Relaxed structures: Fddd RuAl2(001) on P21/c BaO2H2(10-1)

4 cells of RuAl2(001) on 1 of BaO2H2(10-1), with [010] along [010]; the film is strained by −1.3% and −2.2% in the plane and +0.9% along its normal. The learned potential PET-MAD placed the film on the substrate, for up to three pairs of terminations. DFT then relaxed up to 6 Å on each side of the interface, with the rest of the substrate held and the rest of the film rigid, and the same atoms of each slab alone.

The interface (88 Al, 24 Ba, 48 H, 48 O and 44 Ru atoms), relaxed in r2SCAN+rVV10:
252
Lattice="7.7902 0 0 0 9.2804 0 0 0 57.6" pbc="T T F"
H 6.156 3.978 6.603
H 6.364 9.104 7.155
O 6.076 4.117 7.551
O 6.843 0.091 7.945
O 2.831 3.863 8.384
O 3.739 8.615 8.435
H 7.539 1.579 8.734
Ba 4.402 5.906 8.701
Ba 4.897 1.984 8.845
H 6.686 7.667 8.843
Ba 0.379 4.591 9.106
H 2.714 3.308 9.177
Ba 1.293 8.773 9.191
H 4.209 8.669 9.281
O 6.898 6.911 9.427
O 7.78 2.005 9.577
H 6.011 8.986 10.107
H 1.74 2.05 10.205
O 2.307 6.301 10.331
O 2.64 2.027 10.577
O 5.157 4.189 10.658
O 5.467 0.007 10.847
H 6.047 4.3 11.04
H 1.819 6.819 10.99
O 1.036 8.681 11.741
O 0.081 4.43 11.78
H 3.613 6.841 11.837
H 5.04 3.057 12.08
Ba 7.371 1.647 12.163
Ba 6.625 7.001 12.2
Ba 2.772 4.281 12.279
Ba 3.501 0.367 12.533
H 1.115 8.183 12.594
H 7.536 4.494 12.691
O 3.931 6.861 12.755
O 4.962 2.617 12.955
H 2.146 6.958 13.546
H 5.743 4.298 13.6
O 1.574 2 13.801
O 1.253 7.118 13.913
O 6.537 9.113 14.04
O 6.216 4.95 14.152
H 2.047 2.652 14.353
H 5.645 9.273 14.407
O 2.829 4.334 14.998
O 3.849 0.052 15.162
H 0.311 2.493 15.219
Ba 4.29 6.56 15.435
H 6.637 8.03 15.432
Ba 5.025 2.643 15.631
Ba 1.13 9.239 15.659
H 2.742 3.852 15.858
Ba 0.395 5.322 15.855
H 4.206 0.108 16.071
O 7.744 2.549 16.128
O 6.724 7.548 16.292
H 1.75 2.609 16.883
H 5.943 9.23 16.936
O 2.321 6.932 17.138
O 2.642 2.769 17.249
O 5.148 4.764 17.377
O 5.469 0.601 17.488
H 6.041 4.924 17.744
H 1.848 7.583 17.69
O 1.067 9.265 18.334
O 0.046 4.984 18.498
H 3.584 7.425 18.555
Ba 7.395 2.211 18.771
H 5.048 3.681 18.768
Ba 2.765 4.89 18.995
Ba 6.66 7.574 18.968
Ba 3.5 0.973 19.191
H 1.153 8.784 19.194
H 7.479 5.04 19.408
O 3.941 7.481 19.464
O 4.962 3.199 19.628
H 2.146 7.541 20.219
H 5.743 4.881 20.273
O 1.574 2.583 20.474
O 1.253 7.701 20.586
O 6.537 0.415 20.713
O 6.216 5.533 20.825
H 2.047 3.234 21.026
H 5.645 0.575 21.08
O 2.832 4.903 21.686
O 3.84 0.634 21.885
H 0.265 3.08 21.855
Ba 4.276 7.133 22.115
H 6.638 8.583 22.093
Ba 5.018 3.223 22.326
Ba 1.102 0.558 22.372
H 2.705 4.414 22.529
Ba 0.381 5.884 22.513
H 4.281 0.655 22.753
O 7.687 3.133 22.756
O 6.726 8.104 22.949
H 1.577 3.213 23.477
H 6.073 0.5 23.654
O 2.214 7.54 23.807
O 2.447 3.276 23.92
O 5.09 5.373 24.006
O 5.64 1.188 24.191
H 5.992 5.475 24.366
H 1.664 8.119 24.379
H 3.314 7.889 24.828
O 0.969 0.369 25.125
O 7.721 5.539 25.119
Ba 7.444 2.737 25.518
H 5.084 4.414 25.501
O 3.956 8.036 25.606
Ba 3.511 1.493 25.69
Ba 2.688 5.374 25.69
Ba 6.65 7.974 25.675
H 1.048 0.226 26.094
H 7.578 5.385 26.079
O 4.904 3.761 26.212
H 3.41 7.864 26.425
H 0.277 4.386 27.338
O 2.143 2.748 27.47
O 2.142 7.319 27.454
Al 5.003 4.236 28.088
Al 0.97 1.916 28.691
Al 0.974 6.569 28.741
Al 2.273 8.754 28.722
Al 6.133 1.879 28.803
Al 2.324 4.093 28.803
Al 6.118 6.47 28.849
Al 4.944 8.873 28.792
Ru 3.611 1.736 28.867
Ru 7.458 4.31 28.856
Ru 3.628 6.359 28.857
Ru 7.467 8.917 28.882
Al 4.26 3.099 30.879
Al 2.987 0.708 31.036
Al 0.339 0.756 31.012
Ru 1.658 3.035 31.021
Al 2.973 5.345 31.045
Al 0.32 5.397 31.04
Ru 1.651 7.679 31.021
Al 4.212 7.66 31.02
Al 6.875 7.703 31.043
Ru 5.54 0.736 31.052
Al 6.888 3.061 31.055
Ru 5.548 5.372 31.082
Al 2.256 1.879 33.25
Al 4.892 1.907 33.212
Al 1.023 4.197 33.245
Ru 3.584 4.195 33.249
Al 4.915 6.523 33.248
Al 1.013 8.839 33.241
Ru 7.483 1.874 33.253
Al 6.154 4.202 33.265
Al 2.26 6.521 33.251
Ru 7.488 6.52 33.261
Ru 3.583 8.843 33.252
Al 6.144 8.849 33.261
Ru 1.639 0.72 35.462
Al 4.211 0.72 35.461
Al 6.859 0.721 35.462
Al 0.315 3.04 35.461
Al 2.964 3.041 35.462
Ru 5.534 3.04 35.462
Ru 1.639 5.36 35.462
Al 4.211 5.36 35.461
Al 6.859 5.361 35.462
Al 0.315 7.68 35.461
Al 2.964 7.681 35.462
Ru 5.534 7.68 35.462
Al 1.016 1.88 37.675
Ru 3.588 1.881 37.676
Al 6.158 1.88 37.677
Al 2.263 4.2 37.677
Al 4.911 4.2 37.675
Ru 7.483 4.201 37.676
Al 1.016 6.52 37.675
Ru 3.588 6.521 37.676
Al 6.158 6.52 37.677
Al 2.263 8.84 37.677
Al 4.911 8.84 37.675
Ru 7.483 8.841 37.676
Al 0.315 0.72 39.889
Al 2.964 0.721 39.89
Ru 5.534 0.72 39.89
Ru 1.639 3.04 39.89
Al 4.211 3.04 39.889
Al 6.859 3.041 39.89
Al 0.315 5.36 39.889
Al 2.964 5.361 39.89
Ru 5.534 5.36 39.89
Ru 1.639 7.68 39.89
Al 4.211 7.68 39.889
Al 6.859 7.681 39.89
Al 2.263 1.88 42.105
Al 4.911 1.88 42.103
Ru 7.483 1.881 42.104
Al 1.016 4.2 42.103
Ru 3.588 4.201 42.104
Al 6.158 4.2 42.105
Al 2.263 6.52 42.105
Al 4.911 6.52 42.103
Ru 7.483 6.521 42.104
Al 1.016 8.84 42.103
Ru 3.588 8.841 42.104
Al 6.158 8.84 42.105
Ru 1.639 0.72 44.318
Al 4.211 0.72 44.316
Al 6.859 0.721 44.318
Al 0.315 3.04 44.316
Al 2.964 3.041 44.318
Ru 5.534 3.04 44.318
Ru 1.639 5.36 44.318
Al 4.211 5.36 44.316
Al 6.859 5.361 44.318
Al 0.315 7.68 44.316
Al 2.964 7.681 44.318
Ru 5.534 7.68 44.318
Al 1.014 1.875 46.527
Ru 3.586 1.88 46.494
Al 6.156 1.883 46.529
Al 2.261 4.203 46.529
Al 4.909 4.195 46.527
Ru 7.481 4.2 46.494
Al 1.014 6.515 46.527
Ru 3.586 6.52 46.494
Al 6.156 6.523 46.529
Al 2.261 8.843 46.529
Al 4.909 8.835 46.527
Ru 7.481 8.84 46.494
Al 0.314 0.709 48.748
Ru 5.531 0.722 48.671
Ru 1.636 3.042 48.671
Al 4.209 3.03 48.748
Al 0.314 5.35 48.748
Ru 5.531 5.362 48.671
Ru 1.636 7.682 48.671
Al 4.209 7.67 48.748
Al 2.955 0.732 48.751
Al 6.851 3.052 48.751
Al 2.955 5.372 48.751
Al 6.851 7.692 48.751
Ru 7.482 1.881 50.831
Ru 3.587 4.201 50.831
Ru 7.482 6.521 50.831
Ru 3.587 8.841 50.831
Al 2.269 1.909 51.049
Al 4.903 1.852 51.046
Al 1.008 4.172 51.046
Al 6.164 4.229 51.049
Al 2.269 6.549 51.049
Al 4.903 6.492 51.046
Al 1.008 8.812 51.046
Al 6.164 8.869 51.049

The strained slab of Fddd RuAl2(001) alone (88 Al and 44 Ru atoms), relaxed in r2SCAN+rVV10:
132
Lattice="7.7902 0 0 0 9.2804 0 0 0 35.84" pbc="T T F"
Al 6.144 1.834 6.78
Al 0.983 1.898 6.779
Al 2.249 4.154 6.78
Al 4.878 4.218 6.779
Al 0.983 6.538 6.779
Al 6.144 6.474 6.78
Al 2.249 8.794 6.78
Al 4.878 8.858 6.779
Ru 3.563 1.866 6.919
Ru 7.459 4.186 6.919
Ru 3.563 6.506 6.919
Ru 7.459 8.826 6.919
Al 0.292 0.717 9.056
Al 2.939 0.695 9.057
Ru 5.511 0.706 9.078
Ru 1.616 3.026 9.078
Al 4.187 3.037 9.056
Al 6.835 3.015 9.057
Al 2.939 5.336 9.057
Ru 5.511 5.346 9.078
Al 0.292 5.357 9.056
Ru 1.616 7.666 9.078
Al 4.187 7.677 9.056
Al 6.835 7.656 9.057
Al 2.238 1.867 11.281
Al 4.889 1.865 11.28
Ru 7.459 1.866 11.282
Al 0.994 4.186 11.28
Ru 3.564 4.186 11.282
Al 6.133 4.187 11.281
Al 2.238 6.507 11.281
Al 4.889 6.506 11.28
Ru 7.459 6.506 11.282
Al 0.994 8.826 11.28
Ru 3.564 8.826 11.282
Al 6.133 8.827 11.281
Ru 1.616 0.705 13.492
Al 4.188 0.705 13.49
Al 6.836 0.707 13.492
Al 0.293 3.026 13.49
Al 2.941 3.027 13.492
Ru 5.511 3.025 13.492
Ru 1.616 5.345 13.492
Al 4.188 5.346 13.49
Al 6.836 5.347 13.492
Al 0.293 7.666 13.49
Al 2.941 7.667 13.492
Ru 5.511 7.665 13.492
Al 0.993 1.866 15.705
Ru 3.565 1.867 15.706
Al 6.135 1.865 15.707
Al 2.24 4.185 15.707
Al 4.888 4.186 15.705
Ru 7.461 4.187 15.706
Al 0.993 6.506 15.705
Ru 3.565 6.507 15.706
Al 6.135 6.505 15.707
Al 2.24 8.825 15.707
Al 4.888 8.826 15.705
Ru 7.461 8.827 15.706
Al 0.293 0.705 17.918
Al 2.941 0.707 17.92
Ru 5.511 0.705 17.92
Ru 1.616 3.025 17.92
Al 4.188 3.026 17.918
Al 6.836 3.027 17.92
Al 0.293 5.346 17.918
Al 2.941 5.347 17.92
Ru 5.511 5.345 17.92
Ru 1.616 7.665 17.92
Al 4.188 7.666 17.918
Al 6.836 7.667 17.92
Al 2.24 1.865 20.135
Al 4.888 1.866 20.133
Ru 7.461 1.867 20.134
Al 0.993 4.186 20.133
Ru 3.565 4.187 20.134
Al 6.135 4.185 20.135
Al 2.24 6.505 20.135
Al 4.888 6.506 20.133
Ru 7.461 6.507 20.134
Al 0.993 8.826 20.133
Ru 3.565 8.827 20.134
Al 6.135 8.825 20.135
Ru 1.616 0.705 22.348
Al 4.188 0.705 22.346
Al 6.836 0.707 22.348
Al 0.293 3.026 22.346
Al 2.941 3.027 22.348
Ru 5.511 3.025 22.348
Ru 1.616 5.345 22.348
Al 4.188 5.346 22.346
Al 6.836 5.347 22.348
Al 0.293 7.666 22.346
Al 2.941 7.667 22.348
Ru 5.511 7.665 22.348
Ru 3.563 1.865 24.524
Ru 7.458 4.186 24.524
Ru 3.563 6.506 24.524
Ru 7.458 8.826 24.524
Al 0.991 1.86 24.557
Al 6.134 1.869 24.558
Al 2.239 4.189 24.558
Al 4.886 4.181 24.557
Al 0.991 6.5 24.557
Al 6.134 6.509 24.558
Al 2.239 8.829 24.558
Al 4.886 8.821 24.557
Ru 5.509 0.707 26.701
Ru 1.614 3.027 26.701
Ru 5.509 5.347 26.701
Ru 1.614 7.667 26.701
Al 0.292 0.695 26.778
Al 2.933 0.718 26.78
Al 4.187 3.015 26.778
Al 6.828 3.038 26.78
Al 0.292 5.335 26.778
Al 2.933 5.358 26.78
Al 4.187 7.655 26.778
Al 6.828 7.678 26.78
Ru 7.46 1.867 28.861
Ru 3.565 4.187 28.861
Ru 7.46 6.507 28.861
Ru 3.565 8.827 28.861
Al 4.88 1.837 29.076
Al 2.246 1.894 29.079
Al 0.985 4.157 29.076
Al 6.141 4.214 29.079
Al 2.246 6.534 29.079
Al 4.88 6.477 29.076
Al 0.985 8.797 29.076
Al 6.141 8.854 29.079
